Relaxed structures from a DFT study of interstitial H in amorphous In-Ga-Zn oxide (In:Ga:Zn = 2:1:2)

They can include metastable forms and reference structures, such as a clean host or a free molecule. Learned potentials proposed many of the starting structures, and made any amorphous part.

A periodic cell (Ga14HIn28O91Zn28, charge +1), relaxed in r2SCAN:
162
Lattice="12.6937 0 0 0 12.6937 0 0 0 12.6937" pbc="T T T"
Zn 12.265 4.324 0.131
O 10.026 0.384 0.172
In 10.498 9.15 0.279
Zn 6.886 10.043 0.301
O 8.837 10.581 0.401
Ga 5.692 6.703 0.545
O 0.401 12.536 0.547
O 6.988 8.168 0.573
O 3.911 6.463 0.659
O 2.811 1.75 1.211
In 2.783 4.707 1.17
In 1.196 10.6 1.188
Ga 4.648 2.056 1.339
O 1.968 8.63 1.263
O 5.882 11.347 1.365
In 11.601 1.158 1.493
O 4.713 3.871 1.542
Ga 9.115 12.035 1.533
In 12.534 7.329 1.698
O 12.033 9.768 1.749
In 8.178 2.899 1.78
O 11.966 5.089 1.836
O 10.129 7.914 1.979
O 7.986 0.813 2.072
In 8.265 7.107 2.071
O 6.344 6.246 2.228
O 1.698 6.304 2.22
O 10.195 2.686 2.366
In 4.195 10.758 2.442
O 5.165 0.995 2.731
Ga 2.875 7.705 2.711
O 4.452 8.748 2.67
O 10.597 12.247 2.71
O 2.265 11.314 2.871
Ga 6.563 12.385 2.862
O 2.226 3.75 3.029
Ga 10.733 4.352 2.989
In 1.996 1.694 3.095
O 8.113 11.315 3.102
O 9.308 5.515 3.174
O 0.002 1.423 3.284
O 7.211 3.698 3.321
In 5.317 4.708 3.418
Zn 11.374 10.491 3.406
In 0.894 5.122 3.748
O 12.238 7.007 3.742
O 7.729 8.247 3.781
O 3.897 6.425 3.904
In 5.739 7.692 3.95
In 9.269 0.563 4.034
Zn 10.361 7.431 4.018
O 5.277 11.479 4.132
O 2.061 8.53 4.38
O 11.865 4.111 4.551
In 8.455 9.979 4.633
O 10.441 9.359 4.737
Zn 1.986 10.562 4.662
In 4.775 0.817 4.823
O 7.249 0.882 4.78
O 4.975 3.021 4.784
O 2.7 0.941 4.899
Zn 8.276 5.365 4.902
O 12.618 11.138 4.93
H 0.089 12.098 4.875
Zn 12.034 2.084 4.994
Zn 6.939 2.8 4.984
O 6.405 5.886 4.996
O 10.125 2.002 5.189
Zn 0.416 7.922 5.179
O 9.426 11.864 5.644
O 1.224 5.863 5.707
O 9.912 6.238 5.655
In 3.164 7.284 5.839
O 5.037 8.321 5.955
O 7.15 10.442 6.176
Zn 4.142 3.765 6.314
O 7.991 3.814 6.259
In 11.778 5.371 6.337
O 2.986 10.79 6.259
In 5.024 10.502 6.4
O 0.111 1.004 6.474
Ga 1.861 1.516 6.457
O 2.155 3.334 6.454
In 11.101 11.096 6.64
In 7.549 12.554 6.608
O 5.378 0.001 6.684
Ga 9.503 2.822 6.653
Zn 6.204 6.808 6.718
O 11.954 7.61 6.653
O 3.707 5.585 7.004
In 9.957 7.663 7.205
O 7.88 7.761 7.229
O 10.785 3.845 7.45
Ga 1.937 4.93 7.37
O 2.027 8.163 7.454
O 5.133 2.824 7.691
O 8.47 1.679 7.771
Zn 1.993 10.247 7.817
O 9.984 9.67 7.878
O 0.1 10.779 8.02
O 2.496 0.984 8.105
Zn 4.457 0.995 8.085
In 7.783 9.673 8.128
In 7.005 3.463 8.246
O 6.432 5.535 8.184
O 0.39 5.557 8.241
Zn 0.355 7.551 8.226
Zn 0.119 0.116 8.384
O 10.85 12.464 8.386
O 8.076 11.815 8.509
O 5.81 10.498 8.563
Zn 7.872 6.568 8.997
Ga 9.403 0.632 9.05
O 9.898 6.469 9.056
O 2.69 4.437 9.168
In 4.614 5.251 9.194
Zn 2.809 7.954 9.241
Zn 2.131 2.484 9.323
Zn 11.353 10.047 9.306
O 4.56 7.274 9.408
O 3.075 9.918 9.418
In 10.409 4.267 9.453
O 5.5 0.699 9.708
O 0.345 3.176 9.745
O 8.342 4.201 9.668
O 12.024 8.206 9.724
O 7.296 8.393 9.816
Ga 6.689 12.006 9.776
O 10.359 2.104 10.12
In 5.277 9.138 10.085
O 5.619 3.661 10.318
O 0.396 0.436 10.417
In 1.046 5.137 10.381
O 8.353 0.337 10.622
Ga 10.89 7.021 10.7
Ga 12.12 1.991 10.758
O 1.869 7.127 10.762
O 3.103 1.949 10.91
Ga 4.935 2.053 10.861
O 11.541 5.255 10.964
Zn 0.595 8.527 11.237
Zn 2.962 10.486 11.226
O 10.886 10.561 11.15
Zn 7.221 4.288 11.322
O 6.324 10.989 11.277
Zn 7.726 7.568 11.501
Zn 9.364 11.661 11.493
Zn 12.398 11.684 11.524
O 9.561 7.803 11.652
O 1.058 10.28 11.747
Zn 9.168 1.799 11.75
O 6.587 6.019 11.781
O 4.285 9.107 11.898
In 2.024 0.789 12.226
O 1.442 4.566 12.339
O 12.03 7.673 12.422
Zn 2.959 7.797 12.362
Zn 5.179 12.18 12.387
O 5.488 1.43 12.516
O 12.082 2.422 12.541
O 8.311 3.281 12.511
O 3.274 11.824 12.581

A periodic cell (Ga14HIn28O91Zn28, charge +1), relaxed in HSE06:
162
Lattice="12.6937 0 0 0 12.6937 0 0 0 12.6937" pbc="T T T"
Zn 12.288 4.317 0.139
O 10.031 0.4 0.183
In 10.51 9.149 0.291
Zn 6.9 10.07 0.307
O 8.856 10.597 0.411
Ga 5.716 6.688 0.539
O 0.415 12.537 0.532
O 3.941 6.436 0.594
O 6.974 8.19 0.585
In 2.791 4.738 1.17
In 1.207 10.592 1.175
O 2.834 1.701 1.26
O 1.957 8.613 1.269
Ga 4.655 2.063 1.364
O 5.875 11.358 1.38
In 11.608 1.167 1.482
Ga 9.13 12.047 1.541
O 4.689 3.874 1.578
In 12.59 7.357 1.694
O 12.046 9.78 1.748
In 8.212 2.889 1.784
O 11.988 5.121 1.83
O 10.083 7.972 1.995
O 8.018 0.817 2.102
In 8.245 7.146 2.089
O 1.725 6.313 2.235
O 6.346 6.258 2.232
O 10.227 2.739 2.316
In 4.221 10.748 2.476
Ga 2.867 7.723 2.746
O 4.445 8.745 2.685
O 10.602 12.262 2.718
O 5.22 1.032 2.752
O 2.284 11.257 2.856
Ga 6.575 12.396 2.869
O 2.182 3.769 2.995
Ga 10.74 4.393 2.966
In 1.988 1.736 3.112
O 8.119 11.318 3.109
O 9.319 5.553 3.162
O 0.007 1.435 3.258
O 7.235 3.708 3.302
In 5.344 4.711 3.42
Zn 11.377 10.501 3.405
In 0.876 5.136 3.735
O 12.244 7.041 3.718
O 7.692 8.264 3.794
O 3.907 6.426 3.916
Zn 10.369 7.448 4.01
In 5.723 7.685 3.96
In 9.266 0.522 4.06
O 5.287 11.501 4.128
O 2.062 8.512 4.402
O 11.854 4.131 4.538
In 8.431 9.98 4.635
Zn 1.979 10.545 4.659
In 4.78 0.82 4.819
O 7.263 0.874 4.794
O 4.992 3.029 4.786
O 10.422 9.388 4.751
O 2.715 0.97 4.889
Zn 8.286 5.361 4.883
O 12.614 11.126 4.949
Zn 12.031 2.079 4.967
Zn 6.953 2.791 4.953
O 6.413 5.885 4.991
H 0.091 12.082 4.954
O 10.126 1.988 5.167
Zn 0.419 7.876 5.205
O 1.198 5.859 5.693
O 9.909 6.245 5.655
O 9.407 11.845 5.661
In 3.171 7.281 5.846
O 5.029 8.317 5.957
O 8.006 3.801 6.241
O 7.133 10.44 6.177
Zn 4.149 3.766 6.317
In 11.765 5.361 6.332
O 2.989 10.768 6.253
O 2.163 3.346 6.434
In 5.014 10.497 6.441
O 0.137 1.018 6.459
Ga 1.882 1.53 6.461
Ga 9.511 2.803 6.635
In 11.062 11.014 6.622
In 7.535 12.542 6.609
O 5.378 0.007 6.674
Zn 6.204 6.801 6.712
O 11.921 7.591 6.665
O 3.696 5.59 7
In 9.93 7.629 7.225
O 7.862 7.772 7.243
O 10.765 3.849 7.446
Ga 1.934 4.926 7.363
O 2.01 8.133 7.451
O 8.479 1.664 7.746
O 5.16 2.857 7.707
Zn 1.969 10.222 7.801
O 9.952 9.634 7.884
O 0.064 10.753 7.993
O 2.55 1.024 8.089
Zn 4.501 1.017 8.09
In 7.761 9.68 8.129
In 7.031 3.483 8.207
O 0.384 5.533 8.225
O 6.432 5.535 8.196
Zn 0.337 7.519 8.227
Zn 0.053 0.099 8.341
O 10.809 12.428 8.342
O 8.038 11.812 8.509
O 5.789 10.469 8.55
Ga 9.404 0.631 9.029
Zn 7.823 6.621 9.008
O 9.845 6.451 9.07
O 2.687 4.443 9.159
In 4.611 5.232 9.194
Zn 2.819 7.939 9.236
Zn 2.136 2.476 9.335
Zn 11.331 10.025 9.303
In 10.384 4.259 9.447
O 4.564 7.25 9.43
O 3.06 9.902 9.392
O 5.516 0.723 9.731
O 8.336 4.108 9.671
O 12.001 8.184 9.723
O 0.361 3.179 9.759
O 7.286 8.418 9.834
Ga 6.716 12.043 9.817
O 10.375 2.094 10.102
In 5.263 9.132 10.07
O 0.367 0.429 10.362
O 5.567 3.691 10.368
In 1.05 5.128 10.38
O 8.383 0.322 10.609
Ga 12.131 1.987 10.748
Ga 10.869 7.007 10.693
O 1.85 7.122 10.748
O 3.089 1.944 10.935
Ga 4.919 2.068 10.883
O 11.528 5.25 10.936
Zn 0.567 8.504 11.237
Zn 2.947 10.481 11.196
O 10.91 10.562 11.152
Zn 7.214 4.272 11.318
O 6.322 11.007 11.282
Zn 7.741 7.612 11.528
Zn 9.405 11.67 11.513
Zn 12.44 11.678 11.498
O 9.578 7.835 11.645
Zn 9.179 1.805 11.728
O 6.672 6.022 11.816
O 1.062 10.251 11.754
O 4.269 9.114 11.863
In 2.043 0.796 12.263
O 1.456 4.584 12.341
O 12.022 7.666 12.45
Zn 2.972 7.789 12.356
Zn 5.164 12.182 12.399
O 5.465 1.436 12.532
O 12.102 2.415 12.53
O 8.277 3.24 12.518
O 3.264 11.825 12.541

A periodic cell (Ga14HIn28O91Zn28, charge +1), relaxed in r2SCAN:
162
Lattice="12.6937 0 0 0 12.6937 0 0 0 12.6937" pbc="T T T"
Zn 12.14 4.339 0.044
O 10.119 0.29 0.213
In 10.453 9.131 0.216
O 3.88 6.283 0.261
Ga 5.641 6.562 0.443
O 6.921 8.044 0.394
Zn 6.933 9.953 0.397
O 8.823 10.568 0.436
O 0.423 12.619 0.627
O 2.817 1.814 1.227
In 2.746 4.673 1.154
O 1.913 8.68 1.276
In 1.091 10.634 1.264
Ga 4.666 2.056 1.37
O 5.944 11.302 1.391
In 11.603 1.207 1.485
O 4.696 3.875 1.546
In 12.481 7.326 1.643
Ga 9.17 12.007 1.575
In 8.152 2.845 1.749
O 11.885 5.15 1.749
O 11.937 9.767 1.751
O 10.063 7.828 1.853
In 8.182 7.09 2.041
O 7.995 0.767 2.061
O 6.284 6.183 2.128
O 1.698 6.327 2.13
O 10.18 2.719 2.309
In 4.176 10.783 2.385
O 4.382 8.752 2.583
O 5.157 0.965 2.756
Ga 2.76 7.782 2.764
O 2.27 11.4 2.831
O 10.638 12.247 2.77
Ga 10.693 4.384 2.929
Ga 6.581 12.362 2.9
In 2.024 1.743 3.135
O 2.239 3.807 3.075
O 0.022 1.598 3.174
O 9.257 5.543 3.202
O 8.162 11.336 3.202
O 7.152 3.646 3.269
In 5.274 4.69 3.438
Zn 11.327 10.455 3.471
O 7.547 8.35 3.602
In 0.897 5.224 3.732
O 12.29 7.09 3.728
O 3.839 6.434 3.839
Zn 10.343 7.249 3.894
In 5.631 7.693 3.925
In 9.281 0.509 4.093
O 5.26 11.455 4.123
O 1.995 8.531 4.375
O 11.842 4.2 4.462
O 10.327 9.102 4.622
Zn 1.913 10.648 4.588
In 8.451 9.891 4.65
O 7.251 0.865 4.817
Zn 11.967 2.211 4.829
O 4.96 3.025 4.827
In 4.777 0.82 4.875
O 2.696 1.051 4.984
Zn 6.948 2.803 4.968
Zn 8.247 5.447 4.992
O 6.364 5.912 4.97
Zn 0.024 8.531 5.018
O 12.646 10.594 4.975
O 10.061 2.095 5.118
O 9.93 6.225 5.667
O 9.633 11.901 5.734
O 1.258 5.644 5.768
In 3.006 7.244 5.783
O 4.942 8.31 5.916
O 2.996 10.844 6.143
O 12.687 1.009 6.221
O 7.189 10.444 6.187
O 7.95 3.86 6.269
In 11.844 5.442 6.303
In 5.028 10.464 6.269
Zn 4.203 3.729 6.446
In 11.669 11.833 6.486
Ga 1.749 1.403 6.557
Ga 9.497 2.902 6.619
O 12.016 7.627 6.599
In 7.613 12.541 6.637
O 5.399 12.588 6.69
Zn 6.007 6.756 6.759
O 3.742 5.58 6.868
O 2.255 3.138 7.067
O 7.848 7.695 7.133
In 9.99 7.81 7.054
O 10.858 3.863 7.366
Ga 2.054 4.97 7.479
O 2.07 8.165 7.502
Zn 1.887 10.116 7.486
O 5.22 2.589 7.621
O 8.484 1.721 7.739
O 9.869 9.675 7.981
O 0.136 10.916 8.038
Zn 4.433 0.853 8.082
In 7.753 9.594 8.118
O 2.452 0.718 8.151
In 6.945 3.483 8.25
Zn 0.361 7.555 8.207
H 9.944 11.588 8.238
O 6.335 5.544 8.268
O 0.495 5.597 8.321
O 10.565 12.32 8.438
O 5.735 10.376 8.615
O 7.974 11.833 8.582
Zn 7.993 6.478 8.818
O 10.004 6.496 8.931
Zn 1.409 12.039 9.139
Ga 9.322 0.833 9.151
Zn 2.313 2.623 9.201
Zn 11.334 10.078 9.229
O 2.911 4.646 9.332
Zn 2.796 8.235 9.325
In 10.499 4.328 9.357
O 4.516 7.456 9.354
O 2.568 10.351 9.394
O 8.407 4.269 9.569
O 0.522 3.212 9.724
In 4.81 5.466 9.748
O 12.054 8.284 9.688
Ga 6.5 11.841 9.685
O 5.35 0.537 9.781
O 7.353 8.28 9.778
O 10.503 2.153 9.956
O 5.749 3.533 10.29
In 5.465 9.055 10.263
In 1.138 5.209 10.425
O 0.538 0.395 10.607
Ga 12.264 2.006 10.632
Ga 10.923 7.055 10.6
O 8.435 0.523 10.728
O 1.859 7.265 10.77
O 3.125 1.958 10.859
Ga 4.955 1.992 10.875
O 11.58 5.293 10.905
O 10.829 10.601 11.124
Zn 0.567 8.663 11.221
Zn 7.362 4.183 11.269
Zn 2.929 10.564 11.276
O 6.419 10.927 11.301
Zn 7.767 7.358 11.414
O 6.405 5.906 11.528
Zn 9.261 11.683 11.484
O 9.56 7.736 11.586
Zn 12.249 11.753 11.707
Zn 9.544 1.89 11.833
O 4.159 9.161 11.831
O 1.013 10.392 11.833
In 2.089 0.791 12.257
O 11.76 2.452 12.378
O 1.36 4.489 12.36
O 12.027 7.725 12.367
Zn 2.884 7.829 12.433
Zn 5.306 12.177 12.407
O 8.473 3.325 12.51
O 5.523 1.438 12.55
O 3.389 11.874 12.623

A periodic cell (Ga14HIn28O91Zn28, charge +1), relaxed in HSE06:
162
Lattice="12.6937 0 0 0 12.6937 0 0 0 12.6937" pbc="T T T"
Zn 12.159 4.345 0.041
O 10.113 0.311 0.223
In 10.457 9.123 0.224
O 3.893 6.3 0.306
Ga 5.655 6.566 0.444
O 6.918 8.062 0.414
Zn 6.942 9.977 0.391
O 8.839 10.578 0.447
O 0.431 12.604 0.629
In 2.739 4.709 1.167
O 2.823 1.762 1.257
O 1.919 8.666 1.276
In 1.098 10.613 1.259
Ga 4.657 2.054 1.384
O 5.934 11.309 1.405
In 11.61 1.206 1.472
O 4.656 3.868 1.582
In 12.49 7.33 1.646
Ga 9.176 12.018 1.582
O 11.879 5.176 1.735
O 11.945 9.763 1.748
In 8.179 2.833 1.762
O 10.033 7.847 1.853
O 8.011 0.767 2.08
O 6.299 6.175 2.122
In 8.171 7.106 2.054
O 1.69 6.336 2.155
O 10.202 2.749 2.28
In 4.199 10.764 2.418
O 4.38 8.746 2.608
O 5.19 0.985 2.771
Ga 2.76 7.781 2.773
O 2.288 11.339 2.819
O 10.632 12.25 2.775
Ga 10.698 4.409 2.911
Ga 6.589 12.373 2.906
O 2.177 3.817 3.046
In 2.003 1.773 3.138
O 0.016 1.579 3.162
O 9.262 5.56 3.201
O 8.16 11.338 3.214
O 7.165 3.642 3.259
In 5.299 4.688 3.434
Zn 11.319 10.449 3.469
O 7.518 8.346 3.608
In 0.882 5.241 3.742
O 12.279 7.101 3.72
O 3.846 6.424 3.845
Zn 10.336 7.264 3.895
In 5.619 7.676 3.928
In 9.287 0.48 4.115
O 5.264 11.468 4.128
O 1.995 8.504 4.39
O 11.831 4.211 4.45
O 10.294 9.116 4.614
In 8.422 9.879 4.639
Zn 1.906 10.622 4.585
O 7.27 0.855 4.826
Zn 11.953 2.209 4.804
O 4.968 3.029 4.826
In 4.771 0.828 4.865
O 2.699 1.076 4.968
Zn 6.953 2.792 4.956
Zn 8.255 5.429 4.981
O 6.37 5.909 4.963
Zn 0.021 8.518 5.032
O 12.641 10.58 4.977
O 10.052 2.093 5.103
O 9.921 6.234 5.677
O 1.227 5.638 5.77
In 3.016 7.245 5.79
O 9.653 11.914 5.759
O 4.943 8.316 5.908
O 3.007 10.822 6.132
O 0.004 1.006 6.202
O 7.188 10.45 6.182
O 7.955 3.845 6.265
In 11.824 5.439 6.294
In 5.032 10.475 6.251
Zn 4.2 3.726 6.446
Ga 1.754 1.41 6.548
In 11.686 11.838 6.482
Ga 9.5 2.891 6.611
O 11.993 7.613 6.605
In 7.613 12.538 6.637
Zn 6.031 6.768 6.744
O 5.4 12.598 6.67
O 3.716 5.579 6.861
O 2.253 3.14 7.055
O 7.841 7.717 7.139
In 9.978 7.798 7.072
O 10.841 3.872 7.368
Ga 2.037 4.963 7.469
O 2.064 8.154 7.502
Zn 1.902 10.108 7.493
O 5.235 2.607 7.628
O 8.503 1.713 7.734
O 9.854 9.654 7.991
O 0.139 10.927 8.025
O 2.463 0.729 8.136
Zn 4.456 0.86 8.081
In 7.751 9.608 8.117
In 6.956 3.49 8.242
Zn 0.353 7.537 8.202
H 9.932 11.595 8.221
O 6.34 5.541 8.26
O 0.495 5.587 8.325
O 10.565 12.307 8.437
O 5.746 10.385 8.618
O 7.967 11.83 8.567
Zn 7.967 6.51 8.822
O 9.971 6.486 8.938
Ga 9.342 0.835 9.143
Zn 1.415 12.053 9.126
Zn 2.311 2.622 9.209
Zn 11.327 10.075 9.222
O 2.907 4.647 9.325
Zn 2.801 8.222 9.323
In 10.477 4.326 9.355
O 4.523 7.442 9.364
O 2.565 10.354 9.384
O 8.401 4.225 9.574
O 0.53 3.211 9.74
In 4.803 5.454 9.711
O 12.04 8.273 9.684
Ga 6.515 11.852 9.695
O 5.377 0.558 9.781
O 7.349 8.297 9.782
O 10.513 2.152 9.969
In 5.462 9.059 10.24
O 5.724 3.552 10.299
In 1.141 5.206 10.418
O 0.549 0.399 10.609
Ga 12.273 2.006 10.645
Ga 10.909 7.05 10.592
O 8.455 0.497 10.708
O 1.853 7.262 10.764
O 3.124 1.948 10.867
Ga 4.949 2 10.881
O 11.57 5.292 10.883
O 10.851 10.596 11.134
Zn 0.547 8.641 11.223
Zn 7.347 4.187 11.273
Zn 2.926 10.55 11.268
O 6.416 10.936 11.303
Zn 7.765 7.4 11.434
O 6.426 5.921 11.54
Zn 9.295 11.681 11.498
O 9.567 7.746 11.585
Zn 12.285 11.738 11.701
Zn 9.512 1.882 11.819
O 4.163 9.148 11.794
O 1.022 10.364 11.842
In 2.095 0.786 12.268
O 11.806 2.451 12.391
O 1.376 4.532 12.359
O 12.019 7.719 12.387
Zn 2.895 7.823 12.424
Zn 5.297 12.184 12.415
O 8.434 3.294 12.519
O 5.505 1.45 12.558
O 3.387 11.881 12.579

A periodic cell (Ga14HIn28O91Zn28, charge +1), relaxed in r2SCAN:
162
Lattice="12.6937 0 0 0 12.6937 0 0 0 12.6937" pbc="T T T"
Zn 12.21 4.33 0.068
O 10.008 0.34 0.157
In 10.445 9.104 0.206
O 3.906 6.354 0.33
Zn 6.796 9.933 0.264
O 8.795 10.515 0.384
Ga 5.675 6.62 0.479
O 6.991 8.035 0.468
O 0.38 12.552 0.534
In 2.743 4.761 1.132
O 2.787 1.748 1.161
In 1.115 10.645 1.233
Ga 4.622 2.041 1.316
O 2.359 8.958 1.289
O 5.817 11.259 1.333
In 11.566 1.136 1.453
O 4.653 3.859 1.538
Ga 9.095 11.96 1.529
In 12.281 7.227 1.694
O 12.013 9.658 1.736
In 8.123 2.8 1.79
O 11.868 5.06 1.787
O 10.097 7.786 1.851
O 7.955 0.726 2.036
In 8.222 7.02 2.049
O 6.318 6.128 2.139
O 1.628 6.458 2.074
O 10.152 2.628 2.36
In 4.08 10.643 2.359
O 5.198 1.016 2.713
Ga 2.828 7.79 2.745
O 4.524 8.681 2.709
O 10.592 12.164 2.692
Ga 6.505 12.295 2.809
O 2.135 3.805 2.949
O 2.227 11.43 2.876
In 1.952 1.716 3.035
Ga 10.714 4.273 3.012
O 8.075 11.255 3.087
O 12.658 1.461 3.208
O 9.309 5.494 3.248
O 7.183 3.667 3.311
In 5.271 4.657 3.425
Zn 11.352 10.406 3.43
In 0.911 5.247 3.722
O 7.672 8.162 3.72
O 3.808 6.377 3.825
O 12.238 6.998 3.793
In 9.291 0.521 4.027
Zn 10.286 7.195 4.011
In 5.705 7.615 4.02
O 5.201 11.46 4.064
O 1.983 8.545 4.325
O 11.908 4.101 4.504
O 10.329 9.085 4.606
In 8.443 9.885 4.577
Zn 1.86 10.687 4.666
In 4.775 0.828 4.788
O 7.294 0.879 4.775
O 4.984 3.025 4.845
O 2.707 1.12 4.885
Zn 12.047 2.036 4.955
Zn 6.968 2.792 4.999
Zn 8.215 5.391 5.024
O 6.325 5.83 5.05
Zn 0.037 8.479 5.013
O 12.579 10.517 5.012
O 10.13 2.013 5.164
O 9.511 11.799 5.604
O 9.918 6.099 5.737
In 2.985 7.306 5.745
O 1.291 5.651 5.769
O 4.935 8.293 5.948
O 7.157 10.434 6.094
In 5.023 10.484 6.236
O 2.987 10.831 6.2
O 8.003 3.797 6.317
In 11.872 5.365 6.299
O 0.111 1.072 6.49
Ga 1.877 1.481 6.487
Zn 4.272 3.761 6.461
O 11.992 7.546 6.59
In 11.264 11.199 6.623
In 7.589 12.53 6.568
O 5.396 12.639 6.611
Ga 9.557 2.832 6.657
O 3.814 5.646 6.843
Zn 5.794 6.653 6.851
O 2.326 3.22 7.067
O 7.875 7.746 7.125
In 9.98 7.69 7.104
O 10.917 3.798 7.478
Ga 2.128 5.047 7.465
O 2.049 8.174 7.467
O 8.549 1.647 7.74
O 5.178 2.608 7.703
O 10.05 9.691 7.791
Zn 2.08 10.261 7.789
In 7.82 9.663 8.026
O 2.447 0.757 8.108
Zn 4.438 0.775 8.076
O 0.199 10.77 8.074
Zn 0.357 7.594 8.174
In 6.961 3.41 8.281
O 6.391 5.487 8.304
O 0.545 5.587 8.342
O 10.994 12.465 8.43
Zn 0.356 0.049 8.45
O 5.882 10.559 8.5
O 8.166 11.797 8.455
H 0.021 3.239 8.733
Zn 7.863 6.644 8.825
Ga 9.485 0.606 8.996
O 9.882 6.463 9.008
Zn 2.491 2.623 9.103
Zn 2.857 7.984 9.221
O 2.926 4.676 9.333
O 4.65 7.391 9.258
Zn 11.353 10.068 9.266
In 10.318 4.331 9.421
O 3.142 9.953 9.416
O 0.475 3.076 9.579
O 5.474 0.593 9.723
O 8.328 4.07 9.695
O 12.033 8.211 9.697
O 7.33 8.427 9.743
Ga 6.764 11.99 9.715
In 4.869 5.449 9.826
In 5.314 9.244 10.014
O 10.42 2.137 10.065
O 5.702 3.554 10.367
In 1.179 5.297 10.416
O 0.449 0.434 10.481
O 8.412 0.358 10.558
Ga 10.91 7.007 10.647
Ga 12.13 1.955 10.717
O 3.114 1.994 10.819
O 1.963 7.265 10.813
Ga 4.948 1.971 10.853
O 11.601 5.228 10.876
O 10.854 10.543 11.133
Zn 0.584 8.573 11.223
Zn 2.968 10.511 11.219
O 6.456 11.006 11.252
Zn 7.286 4.22 11.362
Zn 7.693 7.519 11.378
O 6.398 5.963 11.538
Zn 9.29 11.621 11.486
Zn 12.359 11.67 11.54
O 9.534 7.68 11.619
Zn 9.212 1.792 11.711
O 1.062 10.305 11.771
O 4.436 9.199 11.883
In 2.024 0.804 12.15
O 1.401 4.509 12.292
Zn 5.232 12.147 12.341
O 12.029 7.65 12.368
Zn 3.057 7.962 12.409
O 5.506 1.411 12.521
O 12.06 2.426 12.471
O 8.395 3.277 12.546
O 3.315 11.896 12.484

A periodic cell (Ga14HIn28O91Zn28, charge +1), relaxed in HSE06:
162
Lattice="12.6937 0 0 0 12.6937 0 0 0 12.6937" pbc="T T T"
Zn 12.22 4.331 0.06
O 10.023 0.355 0.171
In 10.455 9.104 0.211
O 3.924 6.338 0.327
Zn 6.823 9.964 0.288
O 8.819 10.533 0.405
Ga 5.689 6.612 0.462
O 6.98 8.055 0.472
O 0.399 12.539 0.534
In 2.74 4.78 1.143
O 2.795 1.703 1.201
In 1.134 10.611 1.211
Ga 4.618 2.04 1.339
O 2.22 8.834 1.251
O 5.829 11.281 1.364
In 11.588 1.137 1.452
Ga 9.117 11.981 1.54
O 4.621 3.853 1.572
In 12.304 7.242 1.689
O 12.007 9.676 1.724
In 8.17 2.802 1.793
O 11.86 5.095 1.76
O 10.085 7.797 1.845
O 7.985 0.742 2.055
O 6.332 6.132 2.12
O 1.622 6.422 2.108
In 8.211 7.055 2.056
O 10.19 2.67 2.322
In 4.136 10.687 2.444
O 5.218 1.028 2.735
Ga 2.794 7.793 2.742
O 4.466 8.707 2.701
O 10.6 12.181 2.708
Ga 6.538 12.334 2.83
O 2.103 3.818 2.94
O 2.24 11.337 2.866
Ga 10.72 4.311 2.984
In 1.948 1.761 3.054
O 8.094 11.278 3.108
O 12.671 1.454 3.205
O 9.306 5.517 3.234
O 7.2 3.664 3.291
In 5.302 4.664 3.415
Zn 11.342 10.394 3.426
In 0.9 5.252 3.737
O 7.605 8.211 3.682
O 3.822 6.391 3.817
O 12.23 7.01 3.778
Zn 10.288 7.212 4.002
In 5.666 7.624 3.992
In 9.299 0.479 4.06
O 5.235 11.488 4.093
O 1.972 8.514 4.342
O 11.893 4.118 4.488
O 10.285 9.099 4.596
In 8.406 9.883 4.579
Zn 1.842 10.64 4.672
In 4.779 0.843 4.799
O 7.309 0.867 4.784
O 5 3.036 4.837
O 2.72 1.136 4.879
Zn 12.046 2.029 4.947
Zn 6.978 2.782 4.974
Zn 8.223 5.373 4.996
O 6.337 5.847 5.018
Zn 0.033 8.451 5.035
O 12.556 10.485 5.026
O 10.132 1.995 5.154
O 9.498 11.779 5.63
O 9.908 6.113 5.73
O 1.261 5.646 5.772
In 2.997 7.31 5.751
O 4.934 8.301 5.928
O 7.146 10.43 6.109
O 2.992 10.801 6.194
O 8.014 3.785 6.298
In 11.848 5.36 6.282
In 5.02 10.488 6.272
O 0.141 1.118 6.503
Ga 1.905 1.499 6.493
Zn 4.281 3.768 6.457
Ga 9.56 2.818 6.644
O 11.96 7.524 6.604
In 11.228 11.134 6.632
In 7.579 12.519 6.574
O 5.399 12.643 6.609
O 3.8 5.656 6.833
Zn 5.829 6.66 6.814
O 2.35 3.236 7.047
In 9.957 7.662 7.127
O 7.863 7.758 7.137
O 10.894 3.816 7.469
Ga 2.123 5.044 7.455
O 2.036 8.15 7.465
O 8.556 1.64 7.726
O 5.216 2.622 7.689
O 10.033 9.661 7.804
Zn 2.061 10.245 7.784
In 7.811 9.668 8.037
O 2.491 0.789 8.103
Zn 4.473 0.797 8.087
O 0.178 10.771 8.064
Zn 0.348 7.555 8.174
In 6.979 3.424 8.259
O 6.39 5.486 8.29
Zn 0.3 0.065 8.414
O 0.554 5.564 8.352
O 10.966 12.457 8.39
O 5.877 10.552 8.513
O 8.142 11.798 8.458
H 0.04 3.273 8.752
Zn 7.834 6.665 8.837
Ga 9.48 0.603 8.985
O 9.854 6.453 9.017
Zn 2.49 2.619 9.115
Zn 2.873 7.98 9.211
O 2.933 4.67 9.328
O 4.659 7.378 9.295
Zn 11.353 10.04 9.274
In 10.306 4.329 9.413
O 3.147 9.945 9.39
O 0.486 3.081 9.59
O 5.495 0.611 9.74
O 8.327 4.035 9.685
O 12.026 8.189 9.697
Ga 6.764 11.992 9.736
In 4.871 5.434 9.804
O 7.324 8.44 9.75
In 5.309 9.239 10.019
O 10.434 2.14 10.06
O 5.682 3.565 10.383
In 1.197 5.291 10.415
O 0.439 0.437 10.46
O 8.439 0.343 10.554
Ga 12.139 1.958 10.718
Ga 10.904 6.998 10.651
O 3.11 1.993 10.842
O 1.951 7.255 10.788
Ga 4.942 1.978 10.873
O 11.587 5.222 10.858
O 10.874 10.544 11.136
Zn 0.575 8.55 11.231
Zn 2.958 10.503 11.194
O 6.45 11.011 11.267
Zn 7.285 4.213 11.353
Zn 7.702 7.548 11.395
O 6.43 5.969 11.535
Zn 9.326 11.628 11.504
Zn 12.39 11.667 11.532
O 9.544 7.711 11.608
Zn 9.22 1.792 11.7
O 1.066 10.287 11.76
O 4.404 9.197 11.859
In 2.032 0.802 12.168
O 1.412 4.535 12.296
O 12.018 7.643 12.378
Zn 3.058 7.933 12.398
O 3.309 11.9 12.444
Zn 5.221 12.146 12.36
O 5.487 1.415 12.539
O 12.093 2.42 12.473
O 8.371 3.252 12.546
